Relaxed point defects in Ru2MnGa3 (C2)

Each is one defect in a periodic cell, named by the atoms that it adds and removes. Nearby atoms may have rearranged, and its site needn't be the most stable one. Unless it was free, the lattice is the bulk crystal's, which may come from another functional.

One Mn vacancy (Ga24Mn7Ru16, net moment 3.8 μB), relaxed in r2SCAN:
47
Lattice="-9.3996 0.0002 -0.0367 -2.3651 -7.9947 -4.4267 2.3647 -8.0454 4.5181" pbc="T T T"
Ga -3.422 -4.727 -2.439
Ga -8.216 -4.685 -2.254
Ga -5.93 -11.439 -2.195
Ga -1.218 -11.417 -2.159
Ru -8.263 -10.051 -2.188
Ru -3.562 -10.032 -2.197
Ga -10.584 -8.676 -2.245
Ga -5.888 -8.69 -2.211
Ga -8.254 -7.405 -2.242
Ga -3.523 -7.415 -2.194
Ru -5.867 -6.032 -2.246
Ru -1.196 -6.008 -2.155
Mn -4.675 -13.437 0.04
Ru -2.427 -11.973 0.046
Ga -9.383 -10.764 0.035
Mn -2.317 -9.352 0.022
Mn -7.048 -9.335 0.028
Ru -4.697 -8 0.031
Ru -0.006 -8.005 0.05
Ga -7.021 -6.626 -0.006
Mn -9.38 -5.353 -0.023
Mn -4.683 -5.303 0.001
Ru -7.06 -3.997 0.008
Ru -2.356 -3.989 0.014
Ga -9.386 -2.612 -0.01
Ga -4.686 -2.624 0.011
Mn -7.015 -1.315 -0.027
Mn -2.352 -1.309 -0.019
Ru -9.393 -0.027 -0.035
Ru -4.71 -0.01 -0.012
Ga -7.2 -14.559 0.071
Ga -2.157 -14.551 0.077
Ru -6.976 -11.973 0.064
Ga -4.695 -10.656 0.052
Ga -2.345 -6.627 0.068
Ru -8.235 -6.036 2.183
Ga -1.186 -4.707 2.236
Ga -3.493 -11.462 2.31
Ga -8.197 -11.444 2.277
Ru -5.876 -10.052 2.275
Ru -1.175 -10.078 2.269
Ga -3.516 -8.715 2.25
Ga 1.173 -8.701 2.288
Ga -5.892 -7.442 2.256
Ga -1.163 -7.43 2.319
Ru -3.565 -6.055 2.276
Ga -5.988 -4.762 2.461
